Relaxed structures from a DFT study of a Si dangling bond (backed by two Si and one O) near the interface of HfO2 on Si(001)

They can include metastable forms and reference structures, such as a clean host or a free molecule. Learned potentials proposed many of the starting structures, and made any amorphous part.

A reaction's end (H5Hf39O91Si104, net moment 1 μB), relaxed in r2SCAN:
239
Lattice="10.8885 0 0 0 10.8885 0 -0.3885 -0.5417 31.6355" pbc="T T T"
O 1.322 9.322 0.16
O 1.195 4.128 0.273
Si 7.643 8.364 0.372
Si 0.162 10.459 0.401
Si 5.367 10.702 0.422
Si 2.409 3.052 0.529
Si 7.449 3.159 0.725
Si 5.829 4.952 0.722
Si 10.873 5.169 0.652
Si 2.395 8.196 0.672
Si 1.243 1.289 1.668
Si 9.33 9.45 1.686
Si 6.546 1.315 1.836
Si 9.308 3.998 1.916
Si 3.978 4.075 1.92
Si 6.704 6.772 1.886
Si 3.935 9.477 1.861
Si 1.151 6.722 1.962
Si 8.018 -0.049 3.1
Si 10.73 2.573 3.132
Si 2.557 -0.014 3.16
Si 5.285 8.097 3.212
Si 10.632 8.123 3.189
Si 5.222 2.629 3.272
Si 2.591 5.412 3.262
Si 8.056 5.443 3.283
Si 9.362 1.269 4.526
Si 1.195 3.983 4.516
Si 1.162 9.492 4.503
Si 6.669 9.483 4.513
Si 3.88 1.282 4.613
Si 6.632 4.033 4.558
Si 3.918 6.773 4.607
Si 9.39 6.772 4.641
Si 5.294 -0.079 5.902
Si 10.703 -0.072 5.907
Si 2.528 2.659 5.936
Si 8.007 2.651 5.885
Si 5.272 5.382 5.935
Si 10.762 5.363 5.912
Si 2.522 8.134 5.9
Si 7.99 8.133 5.929
Si 9.37 4.01 7.244
Si 1.167 1.294 7.271
Si 6.645 1.292 7.267
Si 3.905 4.017 7.293
Si 1.209 6.738 7.286
Si 6.637 6.756 7.272
Si 3.913 9.462 7.254
Si 9.356 9.467 7.296
Si 2.551 -0.065 8.597
Si 5.278 2.645 8.633
Si 10.71 2.661 8.625
Si 8.014 5.38 8.589
Si 5.256 8.094 8.621
Si 10.715 8.089 8.639
Si 7.992 -0.065 8.654
Si 2.56 5.381 8.664
Si 3.889 1.278 9.98
Si 9.364 1.31 9.993
Si 1.176 4.007 10.005
Si 6.661 4.032 9.954
Si 3.94 6.734 10.016
Si 9.356 6.708 9.989
Si 6.603 9.448 9.995
Si 1.215 9.46 9.968
Si -0.134 -0.053 11.316
Si 8.017 2.701 11.33
Si 7.946 8.034 11.322
Si 2.566 8.108 11.342
Si 5.228 -0.08 11.353
Si 2.537 2.631 11.353
Si 5.307 5.347 11.352
Si 10.718 5.37 11.377
Si 6.587 1.369 12.611
Si 9.355 9.43 12.551
Si 3.924 3.983 12.684
Si 1.24 6.728 12.696
Si 1.194 1.285 12.76
Si 9.363 4.019 12.769
Si 6.633 6.676 12.774
Si 3.888 9.442 12.763
Si 7.975 -0.048 13.785
Si 10.699 8.109 13.936
Si 5.252 2.638 14.092
Si -0.121 2.694 14.134
Si 2.634 5.36 14.056
Si 5.227 8.025 14.101
Si 2.541 -0.069 14.155
Si 8.005 5.331 14.19
Si 9.274 1.235 15.229
Si 6.684 9.501 15.157
Si 9.492 6.73 15.398
Si 1.128 9.391 15.405
Si 3.95 1.255 15.535
Si 1.308 4.053 15.497
Si 6.55 3.992 15.556
Si 3.916 6.675 15.577
Si 8.153 8.298 16.462
Si 7.633 2.164 16.591
Si 2.018 7.604 16.617
Si 10.353 10.571 16.561
Si 5.516 -0.097 16.712
Si 0.386 5.855 16.706
Si 2.899 2.912 16.864
Si 5.09 5.188 17.087
O 9.201 9.465 17.198
O 6.631 1.02 17.25
O 7.112 7.554 17.426
O 4.009 3.977 17.53
H 8.064 5.327 17.848
H 8.074 3.725 17.892
O 10.598 0.429 18.005
H 2.229 8.022 18.02
O 4.985 9.851 17.957
O 2.317 2.263 18.235
O 0.099 5.478 18.245
O 8.2 4.557 18.425
O 5.621 5.805 18.5
Hf 5.966 8.01 19.055
Hf 9.221 10.285 19.306
O 7.684 9.071 19.431
Hf 0.984 1.424 19.482
O 3.892 7.915 19.595
O 1.669 10.317 19.554
Hf 3.671 10.026 19.725
O 10.531 2.851 19.757
O 8.1 0.973 19.883
O 4.385 1.074 19.949
Hf 10.121 4.884 19.943
O 6.025 3.063 20.037
O 8.717 6.311 19.971
Hf 4.004 3.192 20.256
O 10.106 8.813 20.305
Hf 6.881 4.962 20.45
O 2.513 4.572 20.493
O 6.541 7.119 20.712
O 5.467 9.709 20.651
O 10.486 0.414 20.794
Hf 6.289 0.835 20.822
O 8.578 3.88 20.894
O 2.106 1.998 21.069
O 4.847 5.08 21.063
Hf 3.336 6.63 21.139
Hf 8.408 7.901 21.194
Hf 9.205 2.056 21.426
O 0.348 5.3 21.543
Hf 0.85 9.613 21.487
O 1.516 7.676 21.588
O 2.949 10.097 21.65
O 7.559 10.033 21.925
O 7.293 1.961 22.209
O 4.083 2.898 22.268
Hf 1.668 3.842 22.288
O 4.433 7.67 22.337
O 6.896 5.003 22.522
O 9.138 6.412 22.489
O -0.184 2.839 22.566
O 5.232 0.482 22.683
Hf 3.198 0.895 22.764
O 10.153 8.784 22.84
Hf 5.664 9.142 22.799
O 3.04 5.46 22.942
Hf 0.161 6.792 23.008
Hf 5.031 4.574 23.24
O 7.398 8.031 23.236
O 1.076 -0.218 23.279
O 9.235 0.818 23.417
O 2.058 2.295 23.698
Hf 8.603 9.814 23.732
Hf 7.835 6.056 24.039
Hf 0.225 1.513 24.106
Hf 6.758 1.531 24.116
O 0.866 5.077 24.07
O 6.004 3.303 24.44
O 1.637 7.768 24.354
O 3.303 -0.227 24.509
O 5.719 6.04 24.538
O 6.662 10.399 24.5
O 4.95 8.624 24.776
O 9.957 6.7 24.873
Hf 2.619 6.03 24.96
O 3.665 4.282 25.109
O 8.549 4.471 25.231
Hf 1.664 9.61 25.282
O 5.1 1.385 25.596
O 0.257 2.898 25.556
O 8.882 9.662 25.713
O 0.739 0.435 25.817
O 7.992 1.557 25.773
Hf 10.522 4.844 25.783
O 7.65 7.108 25.848
Hf 4.79 10.318 25.916
Hf 5.67 7.293 26.121
Hf 4.378 3.041 26.428
O 3.656 6.869 26.507
O 1.414 5.694 26.561
Hf 9.416 7.808 26.582
Hf 7.796 3.327 26.849
O 0.356 8.744 26.754
O 3.059 9.52 26.804
O 5.94 4.231 26.915
O 6.229 9.232 27.072
Hf 8.013 -0.099 27.318
Hf 0.481 1.862 27.375
O 2.507 2.734 27.36
O 9.773 3.416 27.368
O 9.892 6.03 27.53
O 9.821 0.533 27.879
O 4.499 0.358 27.952
O 7.093 1.734 28.024
Hf 2.335 6.701 28.136
O 6.122 6.763 28.125
O 8.896 8.938 28.225
O 1.438 0.255 28.568
O 3.677 5.321 28.695
Hf -0.064 9.755 28.694
O 4.736 2.984 28.777
O 7.829 4.354 28.758
Hf 3.128 9.961 28.82
Hf 5.864 4.922 28.895
Hf 10.086 4.656 29.03
O 1.648 8.496 29.019
O 0.53 3.009 29.107
O 6.942 -0.409 29.206
Hf 2.507 3.653 29.171
O 1.2 5.399 29.199
Hf 6.372 8.512 29.187
Hf 5.641 1.199 29.29
O 4.388 8.473 29.255
O 7.493 7.35 30.48
O 10.21 10.245 30.528
O 4.435 -0.018 30.658
O 2.784 2.424 30.733
O 5.352 4.865 30.81
H 7.273 2.281 30.881
O 9.768 5.121 30.933
H 2.655 6.978 31.15
O 6.098 9.012 31.574

A reaction's end (H5Hf39O91Si104, net moment 1 μB), relaxed in r2SCAN:
239
Lattice="10.8885 0 0 0 10.8885 0 -0.3885 -0.5417 31.6355" pbc="T T T"
O 1.328 9.352 0.155
O 1.192 4.148 0.265
Si 7.636 8.379 0.38
Si 0.158 10.483 0.399
Si 5.354 10.703 0.424
Si 2.406 3.074 0.536
Si 10.871 5.19 0.648
Si 7.443 3.179 0.728
Si 5.826 4.974 0.721
Si 2.389 8.22 0.683
Si 1.234 1.317 1.672
Si 9.322 9.479 1.686
Si 6.531 1.336 1.831
Si 9.302 4.027 1.917
Si 3.97 4.109 1.921
Si 6.693 6.796 1.891
Si 3.924 9.5 1.877
Si 1.138 6.749 1.965
Si 8.01 -0.017 3.101
Si 10.725 2.606 3.138
Si 2.548 0.02 3.169
Si 5.281 8.127 3.224
Si 10.624 8.155 3.193
Si 5.213 2.66 3.272
Si 2.584 5.446 3.268
Si 8.05 5.475 3.286
Si 9.351 1.307 4.531
Si 1.188 4.02 4.525
Si 1.152 9.528 4.51
Si 6.663 9.521 4.522
Si 3.871 1.321 4.62
Si 6.622 4.07 4.559
Si 3.908 6.81 4.617
Si 9.379 6.809 4.648
Si 5.288 -0.035 5.911
Si 10.695 -0.031 5.915
Si 2.522 2.701 5.948
Si 7.998 2.698 5.887
Si 5.266 5.422 5.943
Si 10.755 5.406 5.921
Si 2.514 8.176 5.909
Si 7.985 8.175 5.94
Si 1.157 1.337 7.283
Si 6.638 1.345 7.273
Si 3.898 4.064 7.306
Si 9.357 4.058 7.251
Si 1.2 6.784 7.296
Si 6.627 6.804 7.283
Si 3.902 9.509 7.263
Si 9.349 9.512 7.31
Si 2.544 -0.018 8.614
Si 5.272 2.694 8.649
Si 10.696 2.71 8.63
Si 8.008 5.434 8.602
Si 5.247 8.149 8.634
Si 7.989 -0.004 8.658
Si 2.553 5.432 8.677
Si 10.711 8.137 8.656
Si 3.877 1.333 9.998
Si 9.363 1.36 10.012
Si 1.157 4.061 10.008
Si 6.654 4.09 9.967
Si 3.928 6.792 10.032
Si 9.348 6.764 10.008
Si 1.209 9.509 9.991
Si 6.591 9.525 9.993
Si -0.131 0.001 11.344
Si 8.017 2.759 11.339
Si 7.937 8.122 11.312
Si 5.221 -0.018 11.374
Si 2.508 2.687 11.358
Si 5.298 5.407 11.361
Si 10.716 5.423 11.396
Si 2.558 8.162 11.373
Si 6.58 1.443 12.626
Si 9.345 9.496 12.575
Si 3.888 4.049 12.675
Si 1.228 6.781 12.731
Si 1.198 1.335 12.8
Si 9.373 4.06 12.787
Si 6.622 6.769 12.752
Si 3.886 9.501 12.793
Si 7.964 0.03 13.794
Si 10.684 8.165 13.957
Si 5.212 2.723 14.065
Si 2.635 5.418 14.09
Si 8.024 5.457 14.124
Si 5.214 8.072 14.128
Si 2.564 -0.009 14.206
Si -0.12 2.734 14.179
Si 6.686 9.564 15.145
Si 9.303 1.228 15.264
Si 6.297 4.414 15.302
Si 9.492 6.766 15.42
Si 1.139 9.42 15.424
Si 1.321 4.094 15.533
Si 4.012 1.319 15.587
Si 3.909 6.727 15.631
H 7.013 3.042 16.056
Si 8.123 8.323 16.434
Si 1.979 7.628 16.646
Si 10.359 10.552 16.562
Si 0.352 5.865 16.743
Si 5.581 -0.067 16.766
Si 7.832 2.043 16.858
Si 2.927 2.96 16.902
Si 5.092 5.259 17.131
O 9.193 9.459 17.21
O 6.984 7.645 17.336
O 6.736 0.955 17.432
O 4.044 4.016 17.593
O 10.582 0.415 18.02
O 8.465 3.055 17.951
H 2.19 8.066 18.045
O 4.987 9.848 17.962
O 2.359 2.315 18.297
O 0.024 5.432 18.266
H 9.176 2.731 18.546
O 5.728 5.766 18.55
Hf 5.978 7.977 19.043
Hf 9.238 10.203 19.317
O 7.721 8.966 19.418
Hf 1.006 1.375 19.467
O 1.676 10.286 19.534
O 3.909 7.872 19.588
O 10.505 2.792 19.704
Hf 3.679 9.979 19.704
O 8.108 0.883 19.91
O 4.335 1.045 19.936
O 8.584 6.126 19.854
Hf 10.118 4.85 19.986
O 5.987 2.988 20.062
Hf 3.95 3.156 20.209
O 10.121 8.723 20.316
O 2.491 4.546 20.494
Hf 6.849 4.924 20.457
O 5.492 9.709 20.625
O 10.503 0.359 20.793
Hf 6.253 0.873 20.784
O 8.536 3.774 20.762
O 6.527 7.106 20.755
O 2.078 1.967 21.069
O 4.827 5.044 21.055
Hf 3.343 6.603 21.139
Hf 8.383 7.835 21.183
Hf 9.209 1.978 21.428
Hf 0.862 9.568 21.489
O 0.359 5.26 21.554
O 1.527 7.632 21.584
O 2.949 10.057 21.633
O 7.629 9.889 21.893
O 7.307 1.912 22.209
O 4.039 2.875 22.246
Hf 1.69 3.803 22.305
O 4.428 7.656 22.335
O 9.15 6.343 22.424
O -0.19 2.806 22.548
O 6.903 4.936 22.509
O 5.24 0.453 22.649
Hf 3.2 0.85 22.751
Hf 5.703 9.101 22.763
O 3.047 5.434 22.943
O 10.198 8.734 22.865
Hf 0.172 6.757 23.007
Hf 5.021 4.528 23.229
O 1.089 -0.249 23.269
O 7.426 7.957 23.252
O 9.247 0.763 23.4
O 2.059 2.249 23.7
Hf 8.629 9.752 23.724
Hf 7.848 6.002 24.027
Hf 0.227 1.476 24.101
Hf 6.775 1.48 24.119
O 0.877 5.037 24.07
O 1.647 7.729 24.349
O 5.969 3.239 24.42
O 6.685 10.348 24.436
O 3.315 -0.265 24.497
O 5.74 5.987 24.524
O 9.948 6.653 24.847
O 4.979 8.583 24.762
Hf 2.63 5.998 24.963
O 3.668 4.244 25.1
O 8.559 4.414 25.221
Hf 1.667 9.573 25.276
O 0.263 2.861 25.548
O 5.135 1.322 25.607
O 8.874 9.616 25.712
O 0.742 0.4 25.805
O 8.004 1.513 25.769
Hf 10.531 4.806 25.779
O 7.667 7.042 25.848
Hf 4.787 10.263 25.911
Hf 5.691 7.25 26.106
Hf 4.401 2.997 26.406
O 3.676 6.837 26.498
O 1.425 5.669 26.559
Hf 9.424 7.771 26.58
O 0.361 8.709 26.737
O 3.059 9.488 26.798
Hf 7.817 3.286 26.862
O 5.958 4.186 26.902
O 6.24 9.193 27.059
Hf 8.023 -0.14 27.321
O 2.527 2.693 27.347
Hf 0.497 1.828 27.371
O 9.793 3.384 27.367
O 9.905 5.993 27.52
O 9.832 0.499 27.868
O 4.508 0.315 27.952
O 7.108 1.695 28.024
Hf 2.36 6.678 28.134
O 6.136 6.728 28.118
O 8.913 8.9 28.222
O 1.446 0.225 28.56
O 3.696 5.287 28.68
Hf -0.059 9.724 28.7
O 4.75 2.948 28.772
O 7.842 4.319 28.752
Hf 3.132 9.935 28.828
Hf 5.875 4.886 28.889
Hf 10.114 4.63 29.03
O 1.646 8.469 29.012
O 0.551 2.979 29.098
O 6.945 -0.45 29.2
Hf 2.527 3.622 29.159
O 1.222 5.373 29.191
O 4.372 8.42 29.233
Hf 6.359 8.475 29.186
Hf 5.649 1.163 29.287
O 7.49 7.353 30.49
O 10.21 10.251 30.518
O 4.418 -0.049 30.639
O 2.79 2.428 30.743
O 5.365 4.869 30.801
H 7.261 2.303 30.881
O 9.777 5.131 30.916
H 2.657 7.001 31.164
O 6.08 9.011 31.572

A reaction's end (H5Hf39O91Si104, net moment 1 μB), relaxed in HSE06:
239
Lattice="10.8885 0 0 0 10.8885 0 -0.3885 -0.5417 31.6355" pbc="T T T"
O 1.325 9.331 0.189
O 1.185 4.122 0.309
Si 7.64 8.378 0.394
Si 0.165 10.467 0.412
Si 5.373 10.712 0.443
Si 2.405 3.057 0.552
Si 5.832 4.955 0.744
Si 10.871 5.172 0.667
Si 2.392 8.206 0.704
Si 7.446 3.166 0.768
Si 1.239 1.296 1.686
Si 9.33 9.461 1.7
Si 6.542 1.32 1.866
Si 9.307 4.01 1.938
Si 3.976 4.081 1.937
Si 6.699 6.782 1.901
Si 3.934 9.49 1.881
Si 1.144 6.727 1.979
Si 8.018 -0.044 3.117
Si 10.727 2.579 3.146
Si 2.552 -0.005 3.176
Si 5.28 8.104 3.226
Si 10.625 8.129 3.201
Si 5.215 2.635 3.289
Si 2.587 5.417 3.275
Si 8.05 5.454 3.296
Si 9.358 1.277 4.537
Si 1.192 3.988 4.525
Si 1.157 9.497 4.511
Si 6.667 9.488 4.523
Si 3.873 1.289 4.628
Si 6.627 4.04 4.566
Si 3.913 6.78 4.616
Si 9.383 6.78 4.653
Si 5.288 -0.074 5.908
Si 10.698 -0.068 5.913
Si 2.521 2.665 5.944
Si 8 2.657 5.889
Si 5.266 5.387 5.94
Si 10.756 5.368 5.916
Si 2.514 8.139 5.905
Si 7.984 8.138 5.937
Si 9.363 4.014 7.244
Si 1.16 1.297 7.274
Si 6.639 1.297 7.268
Si 3.899 4.023 7.296
Si 1.202 6.742 7.287
Si 6.63 6.759 7.273
Si 3.906 9.465 7.254
Si 9.35 9.473 7.299
Si 2.545 -0.063 8.594
Si 5.27 2.648 8.63
Si 10.701 2.664 8.621
Si 8.005 5.382 8.585
Si 5.248 8.097 8.618
Si 10.707 8.092 8.636
Si 7.984 -0.06 8.652
Si 2.552 5.385 8.662
Si 6.653 4.034 9.948
Si 3.882 1.279 9.972
Si 9.356 1.313 9.988
Si 1.166 4.009 9.997
Si 3.932 6.737 10.01
Si 9.347 6.71 9.98
Si 1.207 9.463 9.96
Si 6.594 9.452 9.988
Si 5.22 -0.078 11.343
Si 10.744 -0.052 11.305
Si 2.525 2.629 11.338
Si 8.008 2.702 11.32
Si 5.298 5.348 11.34
Si 7.936 8.035 11.308
Si 2.558 8.11 11.329
Si 10.706 5.37 11.364
Si 9.344 9.429 12.536
Si 6.58 1.368 12.6
Si 1.184 1.284 12.745
Si 3.913 3.979 12.662
Si 1.228 6.728 12.674
Si 3.878 9.444 12.748
Si 9.352 4.021 12.754
Si 6.624 6.678 12.757
Si 7.966 -0.053 13.771
Si 10.69 8.109 13.913
Si 2.616 5.355 14.022
Si 2.53 -0.071 14.136
Si 5.242 2.639 14.071
Si -0.133 2.693 14.113
Si 5.217 8.027 14.08
Si 7.994 5.335 14.169
Si 6.673 9.497 15.146
Si 9.264 1.234 15.21
Si 9.484 6.733 15.373
Si 1.113 9.39 15.382
Si 3.943 1.253 15.508
Si 6.531 4.003 15.529
Si 1.296 4.052 15.466
Si 3.894 6.669 15.53
Si 8.15 8.298 16.446
Si 10.342 10.57 16.547
Si 7.617 2.172 16.554
Si 2.004 7.595 16.58
Si 5.508 -0.093 16.695
Si 0.372 5.848 16.68
Si 2.884 2.908 16.827
Si 5.056 5.196 17.049
O 6.618 1.032 17.213
O 9.192 9.467 17.183
O 7.129 7.552 17.423
O 3.989 3.976 17.48
H 8.001 3.798 17.852
H 8.009 5.392 17.878
O 4.985 9.865 17.949
O 10.596 0.414 17.994
H 2.249 8.005 17.98
O 2.292 2.246 18.183
O 0.077 5.463 18.212
O 8.151 4.596 18.411
O 5.569 5.831 18.454
Hf 5.966 8.002 19.042
Hf 9.224 10.276 19.298
O 7.692 9.057 19.437
Hf 0.994 1.42 19.465
O 3.893 7.927 19.595
O 1.68 10.32 19.551
Hf 3.682 10.032 19.728
O 10.541 2.842 19.757
O 8.104 0.955 19.892
Hf 10.13 4.874 19.929
O 4.396 1.079 19.967
O 8.736 6.297 19.991
O 6.032 3.062 20.06
Hf 4.018 3.196 20.283
O 10.106 8.814 20.31
O 2.53 4.581 20.501
Hf 6.895 4.95 20.477
O 6.55 7.098 20.686
O 5.475 9.711 20.651
O 10.497 0.409 20.778
Hf 6.297 0.827 20.837
O 8.591 3.867 20.88
O 2.119 2.012 21.051
O 4.858 5.078 21.077
Hf 3.346 6.633 21.141
Hf 8.408 7.893 21.188
Hf 9.218 2.045 21.421
O 0.35 5.296 21.535
Hf 0.853 9.611 21.482
O 1.52 7.675 21.589
O 2.948 10.101 21.645
O 7.553 10.029 21.936
O 7.311 1.946 22.225
O 4.082 2.903 22.282
Hf 1.669 3.844 22.286
O 4.445 7.67 22.333
O 6.907 4.988 22.539
O 9.143 6.415 22.499
O -0.177 2.832 22.563
O 5.233 0.482 22.689
Hf 3.196 0.89 22.762
O 10.161 8.784 22.84
Hf 5.669 9.142 22.808
O 3.045 5.469 22.943
Hf 0.163 6.792 23.006
O 7.403 8.026 23.23
O 1.092 -0.215 23.275
Hf 5.031 4.582 23.251
O 9.262 0.8 23.413
O 2.059 2.293 23.687
Hf 8.605 9.809 23.731
Hf 7.847 6.054 24.05
Hf 0.233 1.511 24.104
Hf 6.746 1.527 24.127
O 0.873 5.081 24.069
O 1.636 7.768 24.356
O 3.316 -0.235 24.507
O 5.974 3.291 24.455
O 5.74 6.035 24.548
O 6.667 10.396 24.498
O 4.965 8.615 24.785
O 9.962 6.69 24.877
Hf 2.617 6.035 24.96
O 3.671 4.297 25.106
O 8.556 4.466 25.246
Hf 1.672 9.612 25.279
O 5.104 1.372 25.615
O 0.262 2.893 25.557
O 8.883 9.652 25.713
O 0.754 0.438 25.811
O 7.986 1.553 25.776
Hf 10.53 4.839 25.788
O 7.662 7.107 25.853
Hf 4.797 10.307 25.921
Hf 5.683 7.285 26.133
Hf 4.393 3.048 26.413
O 3.662 6.864 26.508
O 1.422 5.695 26.563
Hf 9.431 7.805 26.582
O 0.359 8.754 26.75
O 3.065 9.521 26.802
Hf 7.815 3.318 26.87
O 5.956 4.214 26.932
O 6.231 9.214 27.078
Hf 8.032 -0.109 27.324
Hf 0.501 1.858 27.373
O 2.528 2.73 27.36
O 9.794 3.418 27.373
O 9.909 6.025 27.533
O 9.841 0.528 27.876
O 4.519 0.333 27.964
O 7.122 1.719 28.04
Hf 2.351 6.686 28.137
O 6.127 6.751 28.139
O 8.918 8.939 28.222
O 1.452 0.246 28.568
O 3.694 5.304 28.696
Hf -0.051 9.753 28.697
O 4.752 2.966 28.79
O 7.842 4.344 28.763
Hf 3.136 9.952 28.815
Hf 5.872 4.903 28.911
Hf 10.109 4.652 29.036
O 1.659 8.485 29.007
O 0.551 3.004 29.1
O 6.956 -0.425 29.203
Hf 2.525 3.639 29.177
O 1.223 5.385 29.202
Hf 6.37 8.504 29.195
Hf 5.661 1.182 29.293
O 4.391 8.47 29.266
O 7.487 7.366 30.505
O 10.231 10.244 30.535
O 4.46 -0.01 30.675
O 2.775 2.435 30.758
O 5.368 4.843 30.827
H 7.272 2.286 30.926
O 9.787 5.112 30.936
H 2.652 6.989 31.184
O 6.099 9.022 31.605

A reaction's end (H5Hf39O91Si104, net moment 1 μB), relaxed in HSE06:
239
Lattice="10.8885 0 0 0 10.8885 0 -0.3885 -0.5417 31.6355" pbc="T T T"
O 1.333 9.359 0.185
O 1.184 4.141 0.3
Si 7.635 8.392 0.401
Si 0.163 10.488 0.41
Si 5.362 10.714 0.445
Si 2.404 3.078 0.558
Si 5.831 4.976 0.742
Si 10.87 5.191 0.663
Si 2.39 8.229 0.715
Si 7.442 3.186 0.769
Si 1.233 1.321 1.69
Si 9.325 9.488 1.701
Si 6.531 1.341 1.861
Si 9.303 4.037 1.94
Si 3.971 4.113 1.938
Si 6.692 6.805 1.905
Si 3.926 9.512 1.897
Si 1.135 6.751 1.982
Si 8.013 -0.013 3.119
Si 2.547 0.027 3.186
Si 10.725 2.611 3.152
Si 5.28 8.132 3.238
Si 10.621 8.16 3.206
Si 5.21 2.665 3.289
Si 2.584 5.45 3.28
Si 8.048 5.484 3.3
Si 9.351 1.313 4.543
Si 1.189 4.023 4.535
Si 1.151 9.531 4.519
Si 6.665 9.524 4.532
Si 3.869 1.327 4.636
Si 6.621 4.076 4.566
Si 3.907 6.815 4.627
Si 9.377 6.816 4.66
Si 5.287 -0.033 5.917
Si 10.695 -0.029 5.922
Si 7.995 2.702 5.892
Si 5.265 5.425 5.949
Si 10.754 5.409 5.926
Si 2.511 8.179 5.914
Si 7.983 8.178 5.949
Si 2.52 2.705 5.957
Si 1.156 1.339 7.287
Si 6.636 1.348 7.275
Si 3.897 4.067 7.31
Si 9.355 4.06 7.252
Si 1.199 6.786 7.299
Si 6.624 6.805 7.286
Si 3.901 9.511 7.265
Si 9.348 9.515 7.314
Si 2.543 -0.018 8.612
Si 5.27 2.695 8.648
Si 10.693 2.711 8.628
Si 8.006 5.434 8.6
Si 5.244 8.149 8.632
Si 7.986 -0.001 8.657
Si 2.551 5.434 8.676
Si 10.709 8.138 8.655
Si 3.876 1.332 9.992
Si 9.361 1.361 10.008
Si 1.154 4.061 10.001
Si 6.652 4.09 9.962
Si 3.926 6.792 10.028
Si 9.345 6.763 10.002
Si 1.207 9.509 9.985
Si 6.587 9.527 9.985
Si -0.135 0 11.335
Si 2.504 2.685 11.346
Si 8.015 2.76 11.33
Si 7.931 8.122 11.298
Si 5.217 -0.019 11.365
Si 5.295 5.405 11.353
Si 10.712 5.422 11.386
Si 2.555 8.161 11.364
Si 6.579 1.441 12.612
Si 9.338 9.493 12.559
Si 3.885 4.044 12.66
Si 1.224 6.779 12.718
Si 6.62 6.769 12.737
Si 1.195 1.334 12.786
Si 9.371 4.058 12.776
Si 3.882 9.499 12.782
Si 7.959 0.024 13.778
Si 10.677 8.162 13.939
Si 5.209 2.718 14.046
Si 2.63 5.412 14.069
Si 8.022 5.459 14.105
Si 5.209 8.067 14.111
Si 2.559 -0.011 14.189
Si -0.123 2.73 14.162
Si 6.677 9.56 15.13
Si 9.3 1.223 15.244
Si 6.264 4.442 15.256
Si 9.485 6.768 15.402
Si 1.129 9.417 15.401
Si 1.316 4.093 15.511
Si 4.007 1.318 15.564
Si 3.9 6.719 15.602
H 7.006 3.057 16.035
Si 8.117 8.326 16.419
Si 10.35 10.546 16.55
Si 1.97 7.62 16.613
Si 5.573 -0.065 16.749
Si 0.342 5.861 16.72
Si 7.817 2.052 16.821
Si 2.921 2.958 16.877
Si 5.077 5.259 17.112
O 9.186 9.458 17.197
O 6.982 7.66 17.327
O 6.732 0.958 17.394
O 4.036 4.013 17.561
O 8.461 3.041 17.926
O 10.581 0.4 18.009
H 2.197 8.056 18.009
O 4.981 9.865 17.954
O 0.008 5.43 18.24
O 2.344 2.302 18.259
H 9.165 2.709 18.516
O 5.713 5.769 18.527
Hf 5.979 7.975 19.035
Hf 9.236 10.199 19.309
O 7.726 8.955 19.42
Hf 1.009 1.373 19.451
O 1.682 10.291 19.529
O 3.91 7.883 19.584
O 10.504 2.785 19.695
Hf 3.686 9.987 19.705
O 8.106 0.87 19.916
O 8.589 6.116 19.865
O 4.337 1.052 19.951
Hf 10.12 4.842 19.97
O 5.986 2.987 20.083
Hf 3.954 3.162 20.228
O 10.116 8.728 20.319
O 2.499 4.558 20.499
Hf 6.854 4.921 20.47
O 5.496 9.716 20.623
O 6.53 7.094 20.74
O 10.508 0.359 20.776
Hf 6.253 0.874 20.794
O 8.542 3.769 20.755
O 2.083 1.983 21.051
O 4.831 5.044 21.062
Hf 3.347 6.608 21.14
Hf 8.379 7.83 21.179
Hf 9.214 1.974 21.42
O 0.353 5.257 21.545
Hf 0.86 9.568 21.482
O 1.526 7.633 21.583
O 2.943 10.063 21.626
O 7.624 9.878 21.899
O 7.319 1.899 22.22
O 4.03 2.883 22.254
Hf 1.686 3.807 22.301
O 4.432 7.661 22.331
O 9.15 6.35 22.431
O -0.188 2.8 22.541
O 6.904 4.93 22.518
O 5.237 0.455 22.652
Hf 3.194 0.849 22.748
Hf 5.705 9.102 22.768
O 3.049 5.444 22.941
O 10.204 8.735 22.865
Hf 0.17 6.758 23.003
Hf 5.017 4.536 23.234
O 1.1 -0.245 23.264
O 7.427 7.953 23.25
O 9.265 0.75 23.395
O 2.055 2.249 23.687
Hf 8.628 9.748 23.721
Hf 7.853 6.001 24.034
Hf 0.23 1.476 24.096
Hf 6.761 1.478 24.126
O 0.88 5.042 24.068
O 5.937 3.229 24.428
O 1.642 7.73 24.35
O 6.687 10.347 24.43
O 3.322 -0.269 24.495
O 5.753 5.982 24.531
O 9.948 6.644 24.849
O 4.99 8.577 24.769
Hf 2.624 6.004 24.96
O 3.669 4.258 25.094
O 8.562 4.411 25.234
Hf 1.671 9.577 25.272
O 0.264 2.857 25.548
O 5.136 1.312 25.622
O 8.871 9.606 25.711
O 0.751 0.403 25.797
O 7.993 1.51 25.771
Hf 10.534 4.801 25.782
O 7.673 7.04 25.851
Hf 4.79 10.254 25.914
Hf 5.7 7.243 26.116
Hf 4.409 3.004 26.389
O 3.677 6.833 26.498
O 1.429 5.67 26.559
Hf 9.434 7.768 26.578
O 0.36 8.718 26.732
O 3.062 9.49 26.795
Hf 7.83 3.278 26.879
O 5.968 4.167 26.916
O 6.239 9.177 27.063
Hf 8.038 -0.148 27.326
O 2.544 2.69 27.346
Hf 0.512 1.824 27.367
O 9.809 3.387 27.37
O 9.918 5.989 27.522
O 9.848 0.494 27.865
O 4.524 0.293 27.962
O 7.134 1.682 28.041
Hf 2.369 6.662 28.134
O 6.137 6.717 28.13
O 8.93 8.902 28.218
O 1.456 0.216 28.558
O 3.707 5.271 28.681
Hf -0.049 9.722 28.701
O 4.763 2.931 28.787
O 7.85 4.31 28.755
Hf 3.138 9.926 28.82
Hf 5.878 4.869 28.903
Hf 10.131 4.626 29.034
O 1.655 8.457 28.999
O 0.567 2.975 29.09
O 6.957 -0.465 29.195
Hf 2.541 3.609 29.165
O 1.239 5.359 29.193
O 4.377 8.422 29.246
Hf 6.359 8.467 29.191
Hf 5.665 1.147 29.288
O 7.485 7.369 30.513
O 10.232 10.247 30.526
O 4.444 -0.039 30.657
O 2.779 2.437 30.766
O 5.379 4.848 30.817
H 7.265 2.307 30.925
O 9.794 5.119 30.92
H 2.656 7.013 31.196
O 6.085 9.023 31.604
